Relaxed structures from a DFT study of these cases:
- N on O's site with added F near the interface of amorphous Al2O3 on amorphous InGaZnO4
- N on O's site near the interface of amorphous Al2O3 on amorphous InGaZnO4

They can include metastable forms and reference structures, such as a clean host or a free molecule. Learned potentials proposed many of the starting structures, and made any amorphous part.

A periodic cell (Al52Ga20In20NO157Zn20, charge +2, net moment 1 μB), relaxed in r2SCAN:
270
Lattice="11 0 0 0 11 0 0 0 25.6374" pbc="T T T"
O 7.572 9.485 0.231
Ga 8.292 3.75 0.319
O 0.27 9.916 0.252
In 2.576 3.943 0.506
Zn 6.937 0.256 0.667
Zn 3.545 0.528 0.666
O 5.697 7.19 0.656
Ga 5.694 5.305 1.077
O 8.974 5.318 1.109
In 3.573 7.508 1.079
O 1.387 7.715 1.141
In 9.406 9.08 1.058
O 5.858 3.227 1.182
In 10.95 6.138 1.164
O 3.841 5.38 1.339
O 3.102 2.187 1.648
O 9.078 2.647 1.609
Zn 10.979 2.891 1.637
O 3.34 9.815 1.611
O 0.422 0.97 1.753
Zn 1.463 9.634 1.841
O 0.935 4.46 2.188
O 5.835 0.273 2.362
O 9.644 7.538 2.546
O 8.803 10.588 2.483
Ga 5.788 2.106 2.57
O 6.4 5.551 2.871
Zn 8.461 5.802 2.961
Ga 10.376 0.298 3.087
O 4.306 7.694 3.093
Ga 2.847 2 3.437
Zn 8.842 2.862 3.5
O 0.404 9.721 3.507
In 4.285 9.873 3.491
O 1.043 6.701 3.731
O 7.146 2.086 3.839
O 4.595 2.675 3.905
Zn 4.986 4.684 3.958
Ga 1.335 4.859 3.974
Ga 10.733 7.977 3.981
In 7.381 10.9 4.122
O 2.938 0.36 4.219
Zn 2.867 7.111 4.241
O 9.382 4.519 4.261
In 6.05 7.309 4.278
O 1.659 2.995 4.383
O 10.109 1.45 4.502
O 6.029 9.372 4.489
O 3.213 5.185 4.586
O 7.947 6.865 4.998
Zn 1.605 10.17 5.026
O 2.953 8.81 5.134
Ga 5.755 2.405 5.478
O 6.183 4.221 5.534
O 8.749 10.036 5.502
Zn 0.114 2.931 5.64
O 10.669 8.123 5.793
O 0.847 4.874 5.91
O 6.611 0.878 5.954
In 8.313 4.962 5.959
O 5.11 6.806 6.14
In 2.789 4 6.349
In 9.776 0.517 6.48
O 4.176 2.333 6.62
In 8.667 8.2 6.583
Zn 0.293 6.508 6.72
O 0.85 10.729 6.74
In 3.878 8.246 6.912
O 9.736 2.603 7.047
Zn 2.746 0.877 7.051
O 1.521 2.49 7.175
Zn 5.72 5.346 7.296
O 4.187 10.343 7.306
O 9.414 6.271 7.389
O 1.747 7.63 7.617
In 6.383 10.744 7.637
O 7.44 4.405 7.798
O 7.049 8.745 7.817
Ga 0.823 9.249 7.867
O 4.013 4.526 8.041
O 8.44 0.384 8.145
In 8.072 2.519 8.512
Ga 4.416 2.578 8.545
O 10.145 9.047 8.644
O 6.082 1.776 8.672
In 0.235 3.027 8.758
Zn 8.559 5.492 9.03
O 4.174 8.237 9.034
O 3.318 1.073 9.096
Ga 3.89 10.153 9.197
O 5.934 6 9.384
O 1.966 9.703 9.352
O 10.942 1.134 9.587
O 9.434 3.784 9.65
Zn 2.247 7.586 9.585
In 6.287 8.042 9.645
Ga 4.379 5.173 9.835
O 5.695 10.252 9.868
O 1.669 3.934 9.97
In 9.369 10.902 9.975
Zn 1.634 0.464 10.083
O 8.375 7.073 10.206
Ga 10.031 7.928 10.16
O 4.439 3.368 10.313
O 0.529 6.935 10.42
Zn 6.151 1.099 10.552
O 8.066 1.475 10.601
O 3.274 6.34 10.777
Ga 2.816 2.968 11.152
O 9.81 9.395 11.332
In 1.099 5.284 11.597
O 2.146 1.357 11.682
In 9.198 2.848 11.686
O 3.436 9.317 11.875
Zn 7.775 6.396 11.999
Ga 4.118 7.482 11.982
O 5.941 7.82 11.976
O 5.153 1.28 12.169
O 10.984 3.596 12.276
O 8.329 4.649 12.403
O 2.717 4.188 12.496
O 5.634 5.098 12.633
Zn 4.749 10.489 12.577
O 10.065 1.073 12.813
Ga 0.903 1.269 13.033
O 8.336 7.884 13.235
Ga 9.813 9.075 13.165
O 0.524 8.297 13.443
Ga 2.246 9.093 13.352
Ga 5.85 2.214 13.545
O 3.204 7.296 13.518
N 5.862 4.194 13.592
O 0.511 5.623 13.644
Ga 6.643 8.383 13.728
O 7.682 2.333 13.752
Zn 3.791 4.465 13.938
O 1.581 10.774 13.893
Al 7.891 4.173 14.037
O 6.14 10.152 13.956
Al 0.086 3.976 14.062
O 1.032 2.509 14.344
Al 0.603 6.994 14.667
O 9.527 10.011 14.697
In 9.261 1.143 14.802
O 9.476 3.743 14.859
O 7.547 5.663 15.009
O 3.158 9.252 15.068
O 5.276 1.537 15.228
O 5.732 7.617 15.209
Al 3.63 7.522 15.347
O 4.12 5.734 15.43
Al 6.123 10.974 15.559
O 3.119 3.488 15.735
O 1.952 6.802 15.748
O 10.22 7.283 15.692
Al 2.012 10.479 15.652
Al 5.872 5.766 15.766
O 7.734 0.401 16.145
Al 1.386 2.518 16.096
O 0.693 4.28 16.083
Al 8.649 6.56 16.121
Al 2.387 5.107 16.182
Al 9.872 9.029 16.18
O 2.336 1.058 16.288
Al 4.611 2.77 16.396
O 8.187 8.313 16.373
O 0.551 9.696 16.358
O 10.565 1.886 16.493
O 5.832 4.089 16.572
Al 9.827 3.579 16.699
O 5.521 9.797 16.729
Al 6.518 8.273 16.916
O 8.938 5.146 17.181
O 8.095 2.812 17.253
O 6.671 6.408 17.325
O 3.957 7.698 17.3
Al 7.289 4.333 17.585
O 2.773 10.206 17.671
Al 7.869 1.149 17.756
O 4.335 1.999 17.919
O 2.527 5.234 17.918
Al 4.229 9.344 17.857
O 1.569 2.615 18.043
Al 2.664 1.089 18.15
Al 1.039 9.612 18.068
Al 2.756 6.912 18.383
O 10.178 9.113 18.448
O 10.331 3.523 18.51
O 6.47 0.53 18.637
Al 10.883 1.791 18.626
O 1.388 7.979 18.574
O 9.318 0.793 18.702
Al 1.146 4.316 18.695
O 6.701 8.518 18.692
O 0.893 0.229 18.809
O 0.109 5.767 18.865
Al 7.188 6.803 19.135
Al 9.445 5.072 19.207
Al 10.699 7.456 19.25
O 7.447 4.769 19.295
O 8.933 6.869 19.284
Al 5.14 1.538 19.481
O 4.546 9.367 19.642
Al 9.473 10.291 19.62
Al 6.373 9.979 19.809
O 3.37 0.92 19.865
O 3.461 6.755 19.984
O 5.948 6.407 20.348
O 0.446 1.931 20.424
O 1.858 4.26 20.379
O 6.008 2.822 20.454
O 7.998 10.165 20.494
Al 0.965 0.214 20.709
Al 6.152 4.642 20.798
Al 4.843 7.778 20.772
O 2.073 9.79 20.838
O 5.58 0.374 20.883
O 9.758 4.745 20.931
Al 3.761 10.503 20.949
O 0.108 7.501 20.979
O 10.448 10.36 21.047
Al 2.943 5.486 21.095
Al 1.273 3 21.498
O 6.201 8.798 21.458
O 4.376 4.577 21.642
Al 6.61 1.679 21.831
Al 0.045 5.811 21.811
Al 1.663 8.198 21.774
O 3.604 8.27 22.021
Al 7.596 9.629 22.137
O 1.808 6.301 22.172
O 8.277 2.357 22.257
O 7.193 4.869 22.302
Al 8.886 4.215 22.399
O 0.984 0.497 22.516
O 2.677 2.473 22.512
O 0.389 3.975 22.64
O 3.865 10.958 22.755
Al 4.138 3.375 22.927
Al 10.601 10.253 22.859
O 6.991 0.114 23.007
O 9.064 9.089 22.986
O 5.609 2.408 23.131
O 9.776 5.958 23.086
Al 2.455 0.862 23.307
O 0.767 8.881 23.273
O 5.025 6.455 23.589
Al 4.14 7.923 23.646
Al 6.578 5.769 23.713
Al 5.348 10.844 23.741
Al 9.271 7.476 23.769
Al 8.711 1.736 23.879
O 10.001 0.537 24.187
O 9.309 3.555 24.227
O 7.575 7.178 24.2
Al 0.096 3.936 24.346
O 5.357 9.138 24.254
O 4.059 3.483 24.695
O 2.823 8.056 24.777
O 2.138 0.524 24.963
Al 5.714 2.654 25.026
Al 1.04 8.403 25.013
O 6.688 4.616 25.102
O 5.196 0.818 25.235
O 7.5 1.957 25.183
O 1.001 5.149 25.221
O 10.268 7.667 25.231
Al 6.552 8.233 25.206
O 0.588 2.576 25.353
Al 0.437 0.743 25.509

A periodic cell (Al52Ga20In20NO157Zn20, charge +1, net moment 2 μB), relaxed in r2SCAN:
270
Lattice="11 0 0 0 11 0 0 0 25.6374" pbc="T T T"
O 7.575 9.481 0.224
O 0.28 9.916 0.243
Ga 8.3 3.756 0.316
In 2.575 3.948 0.499
Zn 6.955 0.255 0.691
Zn 3.554 0.541 0.685
O 5.702 7.185 0.654
Ga 5.693 5.3 1.075
O 8.968 5.332 1.097
In 3.577 7.513 1.084
O 1.392 7.72 1.141
In 9.412 9.09 1.05
O 5.85 3.231 1.175
In 10.95 6.143 1.173
O 3.839 5.384 1.327
O 9.088 2.665 1.61
Zn 10.991 2.895 1.643
O 3.339 9.819 1.608
O 0.411 0.971 1.745
O 3.087 2.202 1.651
Zn 1.462 9.645 1.846
O 0.931 4.474 2.187
O 5.822 0.289 2.36
O 9.636 7.549 2.537
O 8.784 10.611 2.453
Ga 5.786 2.123 2.574
O 6.389 5.56 2.866
Zn 8.442 5.82 2.95
Ga 10.357 0.31 3.082
O 4.288 7.702 3.094
Ga 2.834 2.028 3.445
Zn 8.846 2.888 3.506
O 0.388 9.735 3.498
In 4.26 9.886 3.502
O 1.034 6.716 3.719
O 7.151 2.107 3.824
O 4.586 2.693 3.894
Zn 4.971 4.704 3.961
Ga 1.327 4.874 3.98
Ga 10.723 7.989 3.974
In 7.36 10.927 4.115
O 2.904 0.373 4.195
O 9.355 4.559 4.26
Zn 2.856 7.124 4.263
In 6.023 7.327 4.285
O 1.623 3.011 4.37
O 10.097 1.475 4.484
O 6.012 9.393 4.478
O 3.195 5.196 4.578
O 7.921 6.902 4.99
Zn 1.58 10.194 5.038
O 2.934 8.835 5.128
Ga 5.717 2.44 5.494
O 6.159 4.253 5.53
O 8.747 10.066 5.464
Zn 0.12 2.958 5.662
O 10.643 8.141 5.778
O 6.591 0.911 5.937
O 0.844 4.912 5.917
In 8.267 4.999 5.953
O 5.054 6.833 6.126
In 2.791 4.069 6.4
In 9.749 0.55 6.463
O 4.146 2.357 6.594
In 8.646 8.242 6.569
Zn 0.269 6.543 6.73
O 0.805 10.761 6.734
In 3.86 8.292 6.924
O 9.73 2.628 7.039
Zn 2.743 0.943 7.055
O 1.501 2.53 7.178
Zn 5.644 5.387 7.347
O 4.135 10.403 7.28
O 9.383 6.317 7.383
O 1.722 7.69 7.612
In 6.343 10.825 7.646
O 7.422 4.428 7.786
O 7.032 8.821 7.787
Ga 0.795 9.303 7.893
O 8.424 0.421 8.132
O 3.997 4.524 8.07
In 8.074 2.556 8.501
O 6.064 1.877 8.643
Ga 4.395 2.706 8.559
O 10.106 9.07 8.647
In 0.239 3.051 8.783
Zn 8.514 5.532 9.01
O 4.171 8.331 9.04
O 3.308 1.165 9.102
O 5.931 6.115 9.246
Ga 3.856 10.235 9.175
O 1.94 9.778 9.346
O 10.909 1.168 9.634
O 9.429 3.828 9.637
Zn 2.236 7.604 9.566
In 6.291 8.149 9.628
O 5.672 10.38 9.797
O 1.682 3.894 10.011
In 9.339 10.911 9.967
Zn 1.63 0.538 10.1
Ga 9.976 7.911 10.146
O 8.31 7.071 10.23
Ga 4.663 5.264 10.262
O 4.518 3.4 10.39
O 0.478 6.932 10.38
Zn 6.104 1.248 10.533
O 8.053 1.503 10.587
O 3.197 6.402 10.736
Ga 2.866 3.004 11.208
O 9.76 9.38 11.319
In 1.177 5.327 11.577
O 2.155 1.395 11.711
In 9.222 2.858 11.653
Zn 7.514 6.268 11.941
Ga 4.219 7.517 11.918
O 5.893 8.466 11.938
O 3.357 9.296 11.869
O 5.449 5.895 11.955
O 5.188 1.164 12.195
O 10.965 3.672 12.259
O 8.091 4.502 12.389
Zn 5.01 10.284 12.363
O 2.81 4.246 12.545
O 10.057 1.123 12.82
Ga 0.904 1.281 13.045
Ga 9.783 8.938 13.114
O 8.302 7.734 13.203
Ga 2.22 9.163 13.305
Zn 4.179 5.183 13.441
O 0.553 8.263 13.415
O 3.401 7.154 13.508
Ga 5.806 2.045 13.635
O 0.572 5.621 13.629
N 5.714 3.944 13.831
Ga 6.696 8.425 13.757
O 7.648 2.261 13.887
O 1.498 10.77 13.926
O 6.247 10.176 14.048
Al 0.111 3.988 14.05
Al 7.876 4.082 14.078
O 1.049 2.526 14.335
O 9.494 9.933 14.608
Al 0.648 6.974 14.659
In 9.274 1.081 14.814
O 9.495 3.768 14.835
O 7.524 5.577 15.027
O 3.09 9.184 15.021
O 5.759 7.587 15.213
O 5.273 1.446 15.343
Al 3.666 7.491 15.335
O 4.154 5.678 15.426
O 10.223 7.239 15.633
Al 6.172 10.934 15.645
O 1.996 6.755 15.724
Al 1.973 10.428 15.664
Al 5.878 5.699 15.808
O 3.085 3.405 15.853
Al 1.429 2.507 16.088
O 0.683 4.263 16.098
Al 2.449 5.038 16.125
Al 8.664 6.497 16.087
Al 9.846 8.982 16.084
O 7.809 0.306 16.216
O 2.289 0.994 16.31
Al 4.59 2.736 16.427
O 8.199 8.25 16.366
O 0.492 9.658 16.372
O 10.564 1.859 16.465
Al 9.866 3.562 16.678
O 5.819 4.049 16.656
O 5.526 9.744 16.77
Al 6.525 8.222 16.929
O 8.114 2.774 17.242
O 8.948 5.118 17.186
O 6.673 6.374 17.347
O 3.967 7.662 17.289
Al 7.31 4.282 17.606
O 2.747 10.14 17.661
Al 7.904 1.125 17.787
O 4.318 1.937 17.949
O 2.535 5.209 17.885
Al 4.214 9.303 17.866
O 1.557 2.573 18.066
Al 1.002 9.571 18.086
Al 2.648 1.044 18.157
Al 2.755 6.874 18.358
O 10.335 3.497 18.508
O 10.196 9.084 18.547
O 1.387 7.937 18.567
O 6.489 0.509 18.651
O 9.34 0.786 18.749
Al 10.9 1.774 18.651
Al 1.165 4.294 18.664
O 6.737 8.486 18.706
O 0.899 0.197 18.828
O 0.123 5.736 18.888
Al 7.207 6.769 19.142
Al 9.465 5.032 19.219
O 7.467 4.722 19.313
O 8.946 6.822 19.311
Al 10.704 7.425 19.275
Al 5.131 1.494 19.492
O 4.558 9.331 19.643
Al 9.486 10.28 19.662
Al 6.388 9.95 19.808
O 3.353 0.864 19.889
O 3.472 6.733 19.966
O 5.958 6.373 20.345
O 0.457 1.907 20.449
O 1.879 4.237 20.362
O 6.003 2.787 20.462
O 8.001 10.157 20.517
Al 0.983 0.192 20.726
Al 6.159 4.609 20.793
Al 4.857 7.747 20.763
O 2.068 9.747 20.849
O 5.579 0.336 20.892
O 9.773 4.704 20.948
O 0.11 7.468 21.003
Al 3.762 10.449 20.968
Al 2.956 5.466 21.076
O 10.454 10.36 21.086
Al 1.298 2.989 21.492
O 6.216 8.762 21.462
O 4.387 4.56 21.637
Al 6.609 1.647 21.834
Al 0.062 5.778 21.823
Al 1.665 8.169 21.782
O 3.623 8.258 22.014
O 1.833 6.281 22.168
Al 7.598 9.607 22.151
O 8.274 2.335 22.26
O 7.194 4.85 22.302
Al 8.878 4.19 22.4
O 1.008 0.468 22.538
O 2.697 2.452 22.507
O 0.438 3.975 22.646
O 3.873 10.931 22.771
Al 4.149 3.363 22.924
Al 10.614 10.24 22.88
O 6.992 0.094 23.018
O 9.069 9.075 23.001
O 5.615 2.39 23.135
O 9.79 5.936 23.097
Al 2.475 0.852 23.318
O 0.772 8.856 23.281
O 5.03 6.439 23.586
Al 4.15 7.909 23.643
Al 6.583 5.758 23.709
Al 9.284 7.458 23.773
Al 5.354 10.83 23.758
Al 8.714 1.724 23.884
O 10.008 0.533 24.194
O 9.318 3.543 24.215
O 7.583 7.164 24.197
Al 0.103 3.942 24.342
O 5.365 9.122 24.256
O 4.064 3.478 24.691
O 2.833 8.046 24.774
O 2.152 0.534 24.977
Al 5.719 2.646 25.027
Al 1.049 8.394 25.02
O 6.697 4.607 25.096
O 5.202 0.812 25.244
O 7.508 1.952 25.189
O 0.999 5.157 25.221
O 10.272 7.663 25.236
Al 6.563 8.221 25.207
O 0.594 2.582 25.351
Al 0.447 0.748 25.51

A periodic cell (Al52Ga20In20NO157Zn20, charge +3, net moment 2 μB), relaxed in r2SCAN:
270
Lattice="11 0 0 0 11 0 0 0 25.6374" pbc="T T T"
O 7.569 9.491 0.245
Ga 8.295 3.756 0.304
O 0.267 9.924 0.262
In 2.59 3.964 0.498
O 5.683 7.2 0.633
Zn 6.935 0.266 0.663
Zn 3.543 0.534 0.667
Ga 5.705 5.322 1.059
O 8.973 5.331 1.086
In 3.576 7.522 1.092
In 9.406 9.087 1.058
O 5.866 3.255 1.167
In 10.947 6.151 1.154
O 1.391 7.723 1.151
O 3.852 5.388 1.366
O 3.12 2.206 1.643
O 9.099 2.66 1.594
Zn 10.998 2.915 1.631
O 3.333 9.834 1.63
O 0.442 0.991 1.755
Zn 1.457 9.639 1.848
O 0.933 4.495 2.194
O 5.828 0.292 2.367
Ga 5.76 2.13 2.544
O 8.8 10.606 2.481
O 9.638 7.551 2.558
O 6.412 5.601 2.855
Zn 8.456 5.821 2.926
Ga 10.374 0.328 3.067
O 4.315 7.729 3.108
Ga 2.843 2.03 3.428
Zn 8.832 2.903 3.47
O 0.389 9.746 3.512
In 4.287 9.91 3.501
O 7.133 2.137 3.794
O 1.043 6.747 3.769
O 4.587 2.727 3.885
Zn 4.964 4.742 3.901
Ga 1.334 4.902 3.972
Ga 10.716 8.005 3.998
In 7.38 10.944 4.094
O 2.949 0.405 4.245
O 9.373 4.554 4.246
Zn 2.869 7.159 4.261
In 6.063 7.36 4.281
O 1.662 3.032 4.375
O 10.095 1.473 4.486
O 6.018 9.433 4.539
O 3.209 5.229 4.588
O 7.947 6.925 5.024
Zn 1.601 10.207 5.003
O 2.96 8.86 5.157
Ga 5.77 2.474 5.428
O 6.174 4.29 5.495
O 8.689 10.057 5.539
Zn 0.105 2.959 5.611
O 10.667 8.172 5.821
O 6.688 0.988 5.926
O 0.836 4.889 5.909
In 8.296 5.005 5.934
O 5.136 6.868 6.149
In 2.788 4.009 6.321
In 9.782 0.535 6.445
O 4.196 2.344 6.59
In 8.659 8.228 6.62
Zn 0.29 6.526 6.706
O 0.856 10.759 6.729
In 3.888 8.281 6.923
Zn 2.753 0.894 7.027
O 9.756 2.611 7.038
O 1.531 2.494 7.147
Zn 5.713 5.372 7.261
O 4.266 10.374 7.345
O 9.402 6.297 7.387
In 6.422 10.766 7.512
O 1.758 7.639 7.608
O 7.425 4.401 7.769
Ga 0.824 9.251 7.815
O 7.068 8.819 7.926
O 4.017 4.541 8
O 8.454 0.406 8.124
In 8.07 2.523 8.469
Ga 4.428 2.571 8.498
O 6.082 1.715 8.648
O 10.153 9.076 8.631
In 0.241 3.038 8.717
Zn 8.533 5.5 9
O 4.18 8.272 9.039
O 3.3 1.098 9.087
Ga 3.901 10.191 9.227
O 1.966 9.732 9.312
O 5.933 6.013 9.369
O 9.428 3.803 9.611
Zn 2.26 7.639 9.58
O 10.906 1.207 9.684
In 6.255 8.048 9.701
Ga 4.367 5.175 9.78
O 1.684 3.927 9.929
In 9.359 10.899 9.943
Zn 1.6 0.466 10.069
Ga 10.055 7.95 10.132
O 8.407 7.078 10.194
O 5.565 10.236 10.204
O 4.457 3.361 10.255
O 0.552 6.969 10.414
Zn 6.151 1.178 10.54
O 8.072 1.483 10.601
O 3.272 6.338 10.751
Ga 2.83 2.932 11.086
O 9.805 9.403 11.324
In 1.176 5.318 11.549
In 9.272 2.852 11.597
O 2.141 1.347 11.677
O 3.4 9.27 11.884
Zn 7.97 6.408 11.981
Ga 4.076 7.462 12.004
O 5.919 7.72 12.02
O 5.183 1.297 12.184
O 10.976 3.702 12.237
Zn 4.919 10.396 12.282
O 2.773 4.192 12.398
O 8.252 4.603 12.381
O 5.584 4.794 12.441
O 10.087 1.167 12.869
Ga 0.943 1.263 13.069
Ga 9.832 9.045 13.149
O 8.345 7.855 13.244
N 5.482 4.079 13.437
O 0.535 8.277 13.444
Ga 2.259 9.108 13.374
Ga 5.912 2.091 13.598
O 3.192 7.259 13.552
O 0.71 5.604 13.67
Ga 6.63 8.343 13.733
O 7.677 2.407 13.884
O 6.147 10.126 13.915
O 1.543 10.761 13.938
Al 0.156 3.99 14.004
Zn 3.502 4.406 14.038
Al 8.063 4.161 14.053
O 1.146 2.574 14.317
Al 0.633 6.986 14.682
O 9.524 9.982 14.669
In 9.273 1.094 14.836
O 9.592 3.836 14.845
O 7.453 5.566 14.964
O 3.136 9.229 15.091
O 5.718 7.584 15.219
O 5.266 1.508 15.253
Al 3.611 7.507 15.373
O 4.079 5.707 15.453
Al 6.105 10.918 15.542
O 10.181 7.228 15.629
Al 1.998 10.451 15.699
O 3.111 3.479 15.793
Al 5.819 5.744 15.818
O 1.935 6.811 15.825
O 7.72 0.348 16.134
Al 1.384 2.508 16.111
Al 8.599 6.517 16.092
Al 9.857 8.979 16.137
O 0.713 4.268 16.184
O 2.321 1.042 16.305
Al 2.362 5.116 16.27
O 8.171 8.281 16.338
O 10.57 1.887 16.418
Al 4.604 2.737 16.436
O 0.518 9.657 16.377
O 5.812 4.063 16.597
Al 9.873 3.587 16.699
O 5.503 9.768 16.726
Al 6.51 8.257 16.924
O 8.918 5.115 17.145
O 8.106 2.767 17.203
O 6.688 6.394 17.309
O 3.969 7.673 17.324
Al 7.302 4.272 17.582
Al 7.862 1.114 17.746
O 2.747 10.172 17.666
O 4.313 1.964 17.946
Al 4.215 9.328 17.869
O 2.551 5.221 17.988
O 1.547 2.586 18.073
Al 1.006 9.579 18.096
Al 2.64 1.058 18.178
Al 2.766 6.907 18.426
O 10.304 3.492 18.519
O 10.175 9.081 18.493
O 6.463 0.509 18.634
O 1.383 7.952 18.598
O 9.321 0.77 18.687
Al 10.877 1.778 18.688
Al 1.141 4.299 18.713
O 6.718 8.502 18.689
O 0.884 0.211 18.824
O 0.091 5.737 18.859
Al 7.191 6.784 19.134
Al 9.435 5.042 19.234
O 7.455 4.728 19.284
O 8.928 6.833 19.295
Al 10.692 7.425 19.271
Al 5.127 1.501 19.502
O 4.551 9.342 19.644
Al 9.471 10.276 19.635
Al 6.374 9.957 19.816
O 3.357 0.873 19.887
O 3.463 6.753 20.026
O 5.947 6.379 20.33
O 1.846 4.254 20.4
O 0.44 1.917 20.454
O 6.003 2.797 20.454
O 7.994 10.165 20.503
Al 0.968 0.195 20.728
Al 6.146 4.616 20.795
Al 4.857 7.753 20.796
O 2.051 9.759 20.836
O 5.582 0.345 20.893
O 9.763 4.721 20.951
O 0.104 7.466 20.997
Al 3.75 10.444 20.977
Al 2.943 5.472 21.117
O 10.44 10.36 21.064
Al 1.274 2.99 21.519
O 6.221 8.77 21.456
O 4.378 4.556 21.639
Al 6.614 1.66 21.831
Al 0.055 5.788 21.84
Al 1.656 8.183 21.785
O 3.617 8.318 22.023
Al 7.599 9.621 22.146
O 1.823 6.303 22.198
O 8.274 2.35 22.258
O 7.186 4.864 22.294
Al 8.872 4.205 22.408
O 0.99 0.481 22.529
O 2.679 2.461 22.52
O 0.414 3.985 22.656
O 3.865 10.954 22.767
Al 4.141 3.36 22.924
Al 10.599 10.247 22.872
O 7 0.11 23.015
O 9.067 9.086 22.996
O 5.607 2.387 23.132
O 9.776 5.945 23.104
Al 2.459 0.855 23.317
O 0.765 8.873 23.281
O 5.026 6.478 23.539
Al 4.143 7.947 23.648
Al 6.573 5.783 23.694
Al 5.352 10.861 23.746
Al 9.275 7.471 23.774
Al 8.709 1.727 23.879
O 10.004 0.538 24.195
O 9.313 3.548 24.221
O 7.574 7.185 24.196
O 5.363 9.155 24.256
Al 0.098 3.944 24.353
O 4.069 3.499 24.689
O 2.831 8.068 24.787
O 2.138 0.522 24.973
Al 5.719 2.666 25.019
Al 1.045 8.411 25.02
O 6.69 4.629 25.082
O 5.198 0.83 25.246
O 7.501 1.965 25.184
O 1.007 5.157 25.225
O 10.27 7.672 25.239
Al 6.557 8.245 25.201
O 0.598 2.585 25.354
Al 0.439 0.753 25.511
